Relaxed structures from a DFT study of As substituting for Si at the Σ5 (210)[001] symmetric tilt grain boundary in fluorite NiSi2

They can include metastable forms and reference structures, such as a clean host or a free molecule. Learned potentials proposed many of the starting structures, and made any amorphous part.

A slab (AsNi84Si167), relaxed in r2SCAN with the first 42 atoms held:
252
Lattice="10.7722 0 0 5.3861 12.0437 0 0 0 38.74" pbc="T T F"
Si 4.012 5.509 17.195
Si 6.872 5.541 17.186
Si 9.374 5.605 17.165
Si 12.158 5.59 17.237
Si 12.091 11.531 17.195
Si 6.681 11.626 17.165
Si 9.465 11.612 17.237
Si 14.951 11.562 17.186
Ni 5.518 3.776 17.561
Ni 10.69 3.77 17.592
Ni 7.997 9.792 17.592
Ni 13.597 9.798 17.561
Si 9.658 1.778 18.172
Si 6.965 7.8 18.172
Si 6.601 1.78 18.279
Si 3.908 7.803 18.279
Si 2.777 2.06 18.673
Si 10.856 8.082 18.673
Si 12.164 4.05 19.293
Si 4.039 4.059 19.288
Ni 2.717 5.968 19.281
Si 9.471 10.072 19.293
Si 12.118 10.081 19.288
Ni 10.796 11.989 19.281
Si 9.286 4.133 19.361
Si 6.593 10.155 19.361
Si 6.804 3.947 19.474
Si 14.883 9.969 19.474
Ni 10.624 0.05 19.753
Ni 7.931 6.073 19.753
Si 1.223 1.742 20.458
Si 4.324 1.721 20.476
Ni 6.716 1.801 20.549
Si 9.167 1.834 20.487
Si 12.403 7.743 20.476
Ni 4.023 7.823 20.549
Si 9.302 7.764 20.458
Si 6.474 7.856 20.487
Ni 10.736 3.636 21.116
Ni 8.043 9.658 21.116
Ni 5.267 3.76 21.173
Ni 13.346 9.782 21.173
Si 9.518 1.741 6.508
Si 6.821 7.761 6.507
Si 1.123 2.018 6.761
Si 9.196 8.045 6.765
Ni 8.137 5.957 7.137
Ni 5.446 11.976 7.136
Si 9.697 4.139 7.478
Si 6.624 4.198 7.549
Si 7.007 10.159 7.477
Si 14.702 10.22 7.548
Si 4.101 4.18 7.63
Si 12.178 10.202 7.63
Ni 12.169 4.111 7.697
Ni 9.482 10.136 7.698
Ni 8.037 2.373 8.142
Ni 5.342 8.395 8.142
Ni 2.887 2.257 8.202
Ni 10.965 8.278 8.202
Si 4.14 0.373 8.55
Si 12.218 6.394 8.549
Si 6.697 0.514 8.589
Si 4.003 6.535 8.588
Si 1.442 0.543 8.798
Si 9.409 0.559 8.764
Si 6.715 6.582 8.765
Si 9.521 6.565 8.798
Ni 5.394 4.841 9.513
Ni 10.762 4.784 9.516
Ni 8.069 10.806 9.515
Ni 13.472 10.864 9.512
Si 1.409 3.009 9.841
Si 9.488 9.031 9.842
Si 6.738 3.009 9.899
Si 9.412 2.986 9.894
Si 4.044 9.031 9.899
Si 6.718 9.008 9.894
Si 4.094 2.994 9.951
Si 12.172 9.015 9.951
Ni 5.423 1.171 10.507
Ni 13.502 7.192 10.506
Ni 10.792 1.212 10.558
Ni 8.099 7.234 10.557
Si 4.044 5.436 11.184
Si 6.761 5.444 11.184
Si 9.428 5.429 11.175
Si 12.161 5.431 11.154
Si 6.735 11.45 11.174
Si 9.468 11.453 11.154
Si 12.123 11.458 11.184
Si 14.84 11.466 11.184
Ni 8.085 3.614 11.747
Ni 5.392 9.636 11.747
Ni 2.723 3.623 11.784
Ni 10.803 9.645 11.784
Si 1.362 1.841 12.322
Si 4.071 1.804 12.291
Si 6.748 1.802 12.296
Si 9.443 1.828 12.322
Si 4.055 7.824 12.296
Si 12.151 7.826 12.291
Si 6.75 7.851 12.322
Si 9.441 7.863 12.322
Ni 2.72 0.044 12.957
Ni 8.093 0.037 12.977
Ni 5.399 6.059 12.977
Ni 10.799 6.066 12.957
Si 6.737 4.25 13.523
Si 9.455 4.262 13.517
Si 6.761 10.284 13.517
Si 14.816 10.272 13.523
Si 4.058 4.249 13.581
Si 12.136 4.257 13.565
Si 9.443 10.279 13.565
Si 12.137 10.271 13.581
Ni 5.41 2.42 14.076
Ni 10.777 2.453 14.102
Ni 13.489 8.441 14.076
Ni 8.084 8.475 14.102
Si 1.379 0.692 14.746
Si 9.43 0.667 14.745
Si 6.737 6.689 14.745
Si 9.457 6.714 14.746
Si 6.757 0.648 14.755
Si 4.04 0.673 14.777
Si 4.064 6.669 14.755
Si 12.119 6.695 14.777
Ni 8.098 4.905 15.271
Ni 5.405 10.927 15.271
Ni 2.702 4.898 15.369
Ni 10.781 10.92 15.369
Si 4.079 3.054 15.94
Si 6.773 3.057 15.856
Si 9.421 3.099 15.859
Si 4.08 9.078 15.856
Si 6.729 9.121 15.859
Si 12.159 9.076 15.94
Si 12.106 3.088 15.955
Si 9.413 9.11 15.955
Ni 2.688 1.305 16.555
Ni 8.096 1.273 16.565
Ni 5.403 7.295 16.565
Ni 10.767 7.327 16.555
Si 12.157 5.449 21.506
Si 4.002 5.647 21.487
Si 9.464 11.471 21.505
Si 12.081 11.67 21.485
Si 9.383 5.471 21.586
Si 6.69 11.493 21.584
Si 6.713 5.464 21.667
Si 14.79 11.486 21.664
Ni 2.715 1.215 22.197
Ni 10.796 7.237 22.197
Ni 8.157 1.23 22.424
Ni 5.463 7.25 22.426
Si 1.355 3.011 22.843
Si 6.722 3.006 22.783
Si 9.435 9.033 22.841
Si 14.8 9.026 22.786
Si 4.016 3.033 22.876
Si 9.463 3.027 22.934
Si 6.77 9.048 22.932
Si 12.097 9.053 22.88
Ni 8.106 4.833 23.445
Ni 2.673 4.867 23.362
Ni 5.411 10.854 23.438
Ni 10.751 10.89 23.359
Si 1.388 0.596 24.016
Si 4.037 0.618 24.006
Si 9.472 6.618 24.019
Si 12.118 6.64 24.007
Si 6.736 0.59 24.076
Si 9.473 0.591 24.108
Si 4.044 6.611 24.081
Si 6.779 6.613 24.111
Ni 5.386 2.394 24.642
Ni 10.848 2.389 24.691
Ni 8.157 8.41 24.687
Ni 13.466 8.413 24.653
Si 4.049 4.213 25.193
Si 6.738 4.179 25.232
Si 9.46 4.191 25.245
Si 12.162 4.218 25.219
Si 6.768 10.213 25.237
Si 9.468 10.241 25.217
Si 12.126 10.236 25.191
Si 14.819 10.203 25.227
Ni 10.809 6.003 25.795
Ni 8.108 12.025 25.79
Ni 5.393 5.977 25.872
Ni 13.471 11.998 25.865
Si 4.072 1.766 26.443
Si 6.753 7.778 26.448
Si 1.393 1.755 26.466
Si 6.736 1.773 26.454
Si 9.442 1.753 26.451
Si 4.042 7.794 26.471
Si 9.476 7.779 26.462
Si 12.156 7.787 26.458
Ni 8.09 3.547 27.013
Ni 2.747 3.576 27
Ni 5.403 9.573 27.001
Ni 10.825 9.601 26.996
Si 9.424 5.374 27.583
Si 12.164 5.383 27.588
Si 6.733 11.397 27.591
Si 9.47 11.405 27.579
Si 6.742 5.337 27.685
Si 4.07 5.361 27.683
Si 12.151 11.383 27.678
Si 14.825 11.36 27.673
Ni 10.782 1.113 28.189
Ni 5.412 1.157 28.218
Ni 8.098 7.138 28.183
Ni 13.488 7.177 28.248
Si 1.334 2.929 28.791
Si 6.76 8.928 28.84
Si 9.43 8.945 28.802
Si 4.048 2.937 28.883
Si 9.448 2.907 28.854
Si 4.083 8.99 28.949
Si 12.138 8.976 28.878
Si 6.765 2.968 28.96
Ni 10.785 4.742 29.221
Ni 8.101 10.754 29.223
Ni 5.391 4.746 29.427
Ni 13.482 10.764 29.416
Si 3.98 0.484 29.986
Si 6.821 0.533 30.024
Si 12.075 6.478 30.013
Si 9.496 0.492 30.105
Si 6.813 6.511 30.084
Si 4.111 6.565 30.056
Si 1.233 0.367 30.214
Si 9.333 6.411 30.198
Ni 2.571 2.234 30.531
Ni 10.702 8.27 30.54
Ni 8.186 2.327 30.628
Ni 5.508 8.326 30.598
Si 4.056 3.985 31.242
Si 9.592 4.102 31.18
Si 12.038 4.087 31.154
Si 6.913 10.099 31.179
Si 9.368 10.132 31.16
Si 12.091 10.112 31.248
Ni 10.762 11.95 31.627
Ni 2.697 5.825 31.663
Si 6.495 1.908 32.061
Si 12.316 7.83 32.207
Si 4.117 1.753 32.252
As 3.948 7.731 32.301

A slab (AsNi84Si167), relaxed in r2SCAN with the first 42 atoms held:
252
Lattice="10.7722 0 0 5.3861 12.0437 0 0 0 38.74" pbc="T T F"
Si 4.012 5.509 17.195
Si 6.872 5.541 17.186
Si 9.374 5.605 17.165
Si 12.158 5.59 17.237
Si 12.091 11.531 17.195
Si 6.681 11.626 17.165
Si 9.465 11.612 17.237
Si 14.951 11.562 17.186
Ni 5.518 3.776 17.561
Ni 10.69 3.77 17.592
Ni 7.997 9.792 17.592
Ni 13.597 9.798 17.561
Si 9.658 1.778 18.172
Si 6.965 7.8 18.172
Si 6.601 1.78 18.279
Si 3.908 7.803 18.279
Si 2.777 2.06 18.673
Si 10.856 8.082 18.673
Si 12.164 4.05 19.293
Si 4.039 4.059 19.288
Ni 2.717 5.968 19.281
Si 9.471 10.072 19.293
Si 12.118 10.081 19.288
Ni 10.796 11.989 19.281
Si 9.286 4.133 19.361
Si 6.593 10.155 19.361
Si 6.804 3.947 19.474
Si 14.883 9.969 19.474
Ni 10.624 0.05 19.753
Ni 7.931 6.073 19.753
Si 1.223 1.742 20.458
Si 4.324 1.721 20.476
Ni 6.716 1.801 20.549
Si 9.167 1.834 20.487
Si 12.403 7.743 20.476
Ni 4.023 7.823 20.549
Si 9.302 7.764 20.458
Si 6.474 7.856 20.487
Ni 10.736 3.636 21.116
Ni 8.043 9.658 21.116
Ni 5.267 3.76 21.173
Ni 13.346 9.782 21.173
Si 9.517 1.738 6.508
Si 6.821 7.758 6.506
Si 1.121 2.017 6.763
Si 9.194 8.044 6.766
Ni 8.137 5.954 7.137
Ni 5.445 11.974 7.136
Si 9.697 4.137 7.478
Si 6.624 4.196 7.548
Si 7.007 10.156 7.477
Si 14.701 10.218 7.548
Si 4.1 4.178 7.63
Si 12.177 10.2 7.631
Ni 12.171 4.11 7.697
Ni 9.485 10.135 7.699
Ni 8.037 2.371 8.142
Ni 5.342 8.393 8.142
Ni 2.886 2.254 8.202
Ni 10.965 8.275 8.203
Si 12.218 6.391 8.549
Si 4.14 0.371 8.55
Si 6.697 0.512 8.59
Si 4.003 6.533 8.589
Si 1.442 0.541 8.798
Si 9.408 0.557 8.764
Si 6.715 6.58 8.764
Si 9.52 6.563 8.798
Ni 5.394 4.84 9.512
Ni 10.762 4.782 9.516
Ni 8.069 10.804 9.515
Ni 13.472 10.862 9.512
Si 1.409 3.006 9.841
Si 9.489 9.029 9.842
Si 6.737 3.007 9.899
Si 9.412 2.984 9.894
Si 4.044 9.029 9.899
Si 6.718 9.006 9.893
Si 4.093 2.992 9.951
Si 12.172 9.013 9.951
Ni 5.423 1.169 10.507
Ni 13.502 7.191 10.507
Ni 10.792 1.21 10.558
Ni 8.099 7.232 10.557
Si 4.044 5.434 11.184
Si 6.761 5.443 11.184
Si 9.428 5.427 11.175
Si 12.161 5.43 11.154
Si 6.735 11.449 11.174
Si 9.467 11.451 11.155
Si 12.123 11.456 11.185
Si 14.839 11.464 11.184
Ni 8.085 3.613 11.747
Ni 5.392 9.634 11.747
Ni 2.723 3.621 11.784
Ni 10.802 9.643 11.785
Si 1.362 1.84 12.321
Si 4.072 1.803 12.291
Si 6.748 1.801 12.296
Si 9.443 1.827 12.322
Si 4.055 7.823 12.296
Si 6.75 7.849 12.322
Si 12.151 7.825 12.291
Si 9.441 7.862 12.321
Ni 2.72 0.043 12.957
Ni 8.092 0.036 12.978
Ni 5.399 6.058 12.977
Ni 10.799 6.065 12.957
Si 6.737 4.249 13.523
Si 9.454 4.261 13.517
Si 6.761 10.283 13.517
Si 14.816 10.271 13.523
Si 4.058 4.248 13.581
Si 12.136 4.256 13.565
Si 9.443 10.278 13.565
Si 12.137 10.27 13.581
Ni 5.41 2.419 14.076
Ni 10.777 2.452 14.102
Ni 13.489 8.441 14.076
Ni 8.084 8.474 14.102
Si 1.378 0.691 14.747
Si 9.43 0.666 14.745
Si 6.737 6.688 14.745
Si 9.458 6.713 14.746
Si 6.757 0.647 14.756
Si 4.039 0.673 14.778
Si 4.064 6.669 14.755
Si 12.119 6.694 14.777
Ni 8.098 4.905 15.271
Ni 5.405 10.926 15.271
Ni 2.702 4.897 15.369
Ni 10.781 10.919 15.37
Si 4.08 3.054 15.94
Si 6.773 3.056 15.856
Si 9.422 3.098 15.859
Si 4.08 9.078 15.856
Si 6.729 9.12 15.859
Si 12.159 9.075 15.94
Si 12.105 3.088 15.955
Si 9.412 9.109 15.955
Ni 2.688 1.305 16.555
Ni 8.096 1.273 16.565
Ni 5.403 7.295 16.565
Ni 10.767 7.327 16.555
Si 12.157 5.448 21.508
Si 4.002 5.647 21.486
Si 9.464 11.471 21.504
Si 12.082 11.67 21.485
Si 9.383 5.471 21.585
Si 6.69 11.493 21.586
Si 6.712 5.464 21.666
Si 14.791 11.486 21.665
Ni 2.716 1.215 22.196
Ni 10.795 7.237 22.196
Ni 8.158 1.229 22.425
Ni 5.463 7.25 22.424
Si 1.356 3.011 22.842
Si 6.723 3.005 22.782
Si 9.435 9.033 22.841
Si 14.8 9.025 22.785
Si 4.017 3.032 22.876
Si 9.464 3.027 22.934
Si 6.77 9.048 22.932
Si 12.097 9.053 22.879
Ni 8.105 4.833 23.443
Ni 2.674 4.867 23.364
Ni 5.411 10.853 23.441
Ni 10.753 10.89 23.357
Si 1.388 0.596 24.016
Si 4.039 0.619 24.005
Si 9.47 6.619 24.017
Si 12.118 6.641 24.005
Si 6.738 0.59 24.078
Si 9.474 0.591 24.11
Si 4.045 6.612 24.081
Si 6.778 6.614 24.109
Ni 5.388 2.394 24.642
Ni 10.852 2.389 24.691
Ni 8.156 8.411 24.688
Ni 13.466 8.415 24.652
Si 4.05 4.213 25.194
Si 6.741 4.18 25.233
Si 9.463 4.191 25.24
Si 12.162 4.218 25.221
Si 6.766 10.213 25.242
Si 9.466 10.243 25.214
Si 12.129 10.238 25.189
Si 14.821 10.203 25.233
Ni 10.807 6.004 25.79
Ni 8.11 12.027 25.788
Ni 5.393 5.979 25.873
Ni 13.475 11.999 25.87
Si 4.072 1.769 26.443
Si 1.397 1.758 26.468
Si 6.739 1.775 26.456
Si 9.448 1.753 26.453
Si 4.045 7.797 26.466
Si 6.753 7.78 26.451
Si 9.476 7.78 26.462
Si 12.153 7.789 26.455
Ni 8.1 3.548 27.008
Ni 2.748 3.58 27.004
Ni 5.401 9.572 27.013
Ni 10.824 9.603 26.988
Si 9.428 5.38 27.585
Si 12.164 5.388 27.586
Si 6.734 11.399 27.589
Si 9.469 11.406 27.578
Si 6.754 5.337 27.675
Si 4.071 5.364 27.683
Si 12.15 11.383 27.677
Si 14.828 11.363 27.681
Ni 10.791 1.117 28.193
Ni 5.409 1.157 28.217
Ni 8.1 7.141 28.184
Ni 13.489 7.183 28.243
Si 1.339 2.935 28.804
Si 9.427 8.951 28.795
Si 4.052 2.939 28.883
Si 9.451 2.906 28.852
Si 6.76 8.926 28.854
Si 12.136 8.973 28.862
Si 6.774 2.964 28.954
Si 4.085 8.996 28.975
Ni 10.786 4.745 29.219
Ni 8.1 10.76 29.221
Ni 5.409 4.738 29.409
Ni 13.48 10.768 29.418
Si 3.981 0.485 29.991
Si 6.82 0.543 30.021
Si 4.132 6.545 30.016
Si 12.063 6.497 30.02
Si 9.499 0.493 30.108
Si 6.815 6.512 30.089
Si 1.241 0.376 30.212
Si 9.331 6.412 30.21
Ni 2.584 2.248 30.544
Ni 10.689 8.279 30.514
Ni 8.191 2.325 30.627
Ni 5.506 8.329 30.629
Si 4.064 4.024 31.235
Si 9.591 4.103 31.174
Si 12.034 4.106 31.17
Si 6.904 10.112 31.179
Si 9.358 10.13 31.162
Si 12.085 10.1 31.2
Ni 2.716 5.859 31.63
Ni 10.768 11.939 31.628
Si 6.527 1.876 32.08
Si 4.147 1.776 32.242
Si 3.953 7.736 32.161
As 12.311 7.941 32.431

A slab (AsNi84Si167), relaxed in r2SCAN with the first 42 atoms held:
252
Lattice="10.7722 0 0 5.3861 12.0437 0 0 0 38.74" pbc="T T F"
Si 4.012 5.509 17.195
Si 6.872 5.541 17.186
Si 9.374 5.605 17.165
Si 12.158 5.59 17.237
Si 12.091 11.531 17.195
Si 6.681 11.626 17.165
Si 9.465 11.612 17.237
Si 14.951 11.562 17.186
Ni 5.518 3.776 17.561
Ni 10.69 3.77 17.592
Ni 7.997 9.792 17.592
Ni 13.597 9.798 17.561
Si 9.658 1.778 18.172
Si 6.965 7.8 18.172
Si 6.601 1.78 18.279
Si 3.908 7.803 18.279
Si 2.777 2.06 18.673
Si 10.856 8.082 18.673
Si 12.164 4.05 19.293
Si 4.039 4.059 19.288
Ni 2.717 5.968 19.281
Si 9.471 10.072 19.293
Si 12.118 10.081 19.288
Ni 10.796 11.989 19.281
Si 9.286 4.133 19.361
Si 6.593 10.155 19.361
Si 6.804 3.947 19.474
Si 14.883 9.969 19.474
Ni 10.624 0.05 19.753
Ni 7.931 6.073 19.753
Si 1.223 1.742 20.458
Si 4.324 1.721 20.476
Ni 6.716 1.801 20.549
Si 9.167 1.834 20.487
Si 12.403 7.743 20.476
Ni 4.023 7.823 20.549
Si 9.302 7.764 20.458
Si 6.474 7.856 20.487
Ni 10.736 3.636 21.116
Ni 8.043 9.658 21.116
Ni 5.267 3.76 21.173
Ni 13.346 9.782 21.173
Si 9.517 1.738 6.508
Si 6.821 7.759 6.507
Si 1.121 2.016 6.763
Si 9.195 8.043 6.766
Ni 8.137 5.954 7.137
Ni 5.445 11.974 7.137
Si 9.696 4.137 7.479
Si 6.624 4.197 7.549
Si 7.005 10.157 7.479
Si 14.701 10.218 7.548
Si 4.1 4.178 7.63
Si 12.177 10.2 7.631
Ni 12.17 4.109 7.698
Ni 9.483 10.135 7.7
Ni 8.036 2.371 8.143
Ni 5.342 8.393 8.143
Ni 2.886 2.255 8.203
Ni 10.965 8.275 8.203
Si 12.218 6.392 8.549
Si 4.14 0.371 8.551
Si 6.697 0.512 8.59
Si 4.003 6.533 8.588
Si 1.442 0.541 8.798
Si 9.408 0.558 8.765
Si 6.714 6.58 8.765
Si 9.521 6.563 8.798
Ni 5.394 4.84 9.513
Ni 10.762 4.782 9.517
Ni 8.069 10.804 9.516
Ni 13.472 10.862 9.513
Si 1.409 3.007 9.841
Si 9.488 9.029 9.842
Si 6.737 3.007 9.9
Si 9.412 2.985 9.895
Si 4.044 9.029 9.899
Si 6.718 9.006 9.894
Si 4.093 2.992 9.952
Si 12.172 9.013 9.952
Ni 5.423 1.169 10.507
Ni 13.502 7.191 10.507
Ni 10.792 1.21 10.558
Ni 8.099 7.233 10.558
Si 4.044 5.434 11.184
Si 6.761 5.443 11.184
Si 9.428 5.427 11.175
Si 12.161 5.43 11.155
Si 6.735 11.449 11.175
Si 9.467 11.451 11.155
Si 12.123 11.456 11.185
Si 14.839 11.465 11.184
Ni 8.085 3.613 11.747
Ni 5.392 9.634 11.747
Ni 2.723 3.621 11.785
Ni 10.802 9.643 11.785
Si 1.362 1.84 12.322
Si 4.071 1.803 12.291
Si 6.748 1.801 12.296
Si 9.443 1.827 12.323
Si 4.055 7.823 12.296
Si 6.75 7.849 12.322
Si 12.151 7.825 12.291
Si 9.441 7.862 12.322
Ni 2.719 0.043 12.958
Ni 8.092 0.036 12.978
Ni 5.399 6.058 12.978
Ni 10.799 6.064 12.958
Si 6.737 4.249 13.523
Si 9.454 4.261 13.517
Si 6.761 10.283 13.517
Si 14.816 10.271 13.523
Si 4.058 4.248 13.581
Si 12.136 4.256 13.565
Si 9.443 10.278 13.566
Si 12.137 10.269 13.581
Ni 5.41 2.419 14.076
Ni 10.777 2.452 14.103
Ni 13.489 8.44 14.076
Ni 8.084 8.474 14.103
Si 1.378 0.691 14.747
Si 9.43 0.666 14.745
Si 6.737 6.688 14.745
Si 9.457 6.713 14.747
Si 6.757 0.647 14.756
Si 4.04 0.673 14.778
Si 4.064 6.668 14.756
Si 12.119 6.694 14.778
Ni 8.098 4.904 15.271
Ni 5.404 10.926 15.271
Ni 2.702 4.897 15.369
Ni 10.782 10.92 15.37
Si 4.08 3.054 15.94
Si 6.773 3.056 15.856
Si 9.421 3.098 15.859
Si 4.08 9.078 15.856
Si 6.729 9.12 15.859
Si 12.159 9.075 15.94
Si 12.106 3.088 15.955
Si 9.413 9.11 15.955
Ni 2.688 1.306 16.555
Ni 8.096 1.273 16.566
Ni 5.403 7.295 16.566
Ni 10.767 7.327 16.555
Si 12.158 5.449 21.509
Si 3.998 5.645 21.486
Si 9.457 11.475 21.502
Si 12.082 11.673 21.483
Si 9.382 5.471 21.583
Si 6.691 11.495 21.582
Si 6.716 5.462 21.666
Si 14.79 11.487 21.664
Ni 2.71 1.22 22.196
Ni 10.794 7.235 22.197
Ni 8.161 1.234 22.423
Ni 5.465 7.244 22.426
Si 6.722 3.007 22.783
Si 9.434 9.032 22.839
Si 14.804 9.026 22.773
Si 1.349 3.009 22.855
Si 4.014 3.036 22.878
Si 9.468 3.026 22.946
Si 6.766 9.047 22.928
Si 12.091 9.056 22.868
Ni 10.747 10.898 23.346
Ni 8.108 4.832 23.443
Ni 2.669 4.864 23.373
Ni 5.412 10.859 23.437
Si 1.385 0.604 24.018
Si 4.033 0.625 24.003
Si 9.469 6.616 24.019
Si 12.112 6.638 24.01
Si 6.734 0.596 24.068
Si 9.474 0.597 24.109
Si 4.047 6.604 24.079
Si 6.777 6.606 24.113
Ni 5.386 2.395 24.64
Ni 13.469 8.416 24.627
Ni 10.844 2.387 24.726
Ni 8.152 8.409 24.683
Si 4.044 4.208 25.214
Si 6.742 4.176 25.234
Si 12.16 4.221 25.234
Si 6.773 10.219 25.227
Si 9.457 10.25 25.195
Si 12.127 10.239 25.165
Si 14.814 10.205 25.214
Si 9.456 4.199 25.252
Ni 10.801 6.009 25.809
Ni 8.106 12.038 25.79
Ni 5.396 5.966 25.89
Ni 13.469 12.003 25.856
Si 4.076 1.777 26.448
Si 4.043 7.784 26.427
Si 6.761 7.769 26.448
Si 12.15 7.802 26.426
Si 1.38 1.746 26.507
Si 9.442 1.742 26.489
Si 6.738 1.785 26.453
Si 9.461 7.78 26.465
Ni 2.74 3.571 27.029
Ni 8.092 3.552 27.017
Ni 5.406 9.57 26.986
Ni 10.814 9.615 26.95
Si 9.42 5.376 27.602
Si 12.166 5.387 27.59
Si 6.74 11.392 27.578
Si 9.48 11.419 27.561
Si 12.133 11.389 27.645
Si 14.816 11.353 27.644
Si 6.746 5.34 27.707
Si 4.069 5.371 27.721
Ni 5.424 1.171 28.227
Ni 8.095 7.143 28.214
Ni 13.483 7.185 28.2
Ni 10.764 1.07 28.267
Si 1.328 2.92 28.822
Si 4.061 8.948 28.836
Si 6.774 8.948 28.821
Si 9.456 8.943 28.785
Si 12.084 8.948 28.819
Si 9.458 2.943 28.858
Si 4.063 2.955 28.91
Si 6.773 2.991 28.986
Ni 10.798 4.761 29.238
Ni 8.128 10.749 29.193
Ni 13.457 10.711 29.349
Ni 5.392 4.773 29.449
Si 3.998 0.477 29.978
Si 6.837 0.528 30.002
Si 12.101 6.501 29.98
Si 4.096 6.649 30.122
Si 6.768 6.583 30.112
Si 1.306 0.356 30.218
Si 9.483 0.424 30.212
Si 9.327 6.424 30.238
Ni 10.724 8.274 30.548
Ni 2.589 2.232 30.552
Ni 8.217 2.295 30.627
Ni 5.455 8.496 30.567
Si 9.587 4.104 31.193
Si 12.043 4.084 31.178
Si 6.982 10.149 31.175
Si 9.385 10.123 31.154
Si 4.056 3.987 31.289
Si 12.124 10.05 31.295
As 14.647 10.187 31.395
Ni 2.666 5.828 31.638
Ni 10.803 11.916 31.607
Si 6.546 1.858 32.092
Si 4.151 1.716 32.244
Si 12.25 7.658 32.207
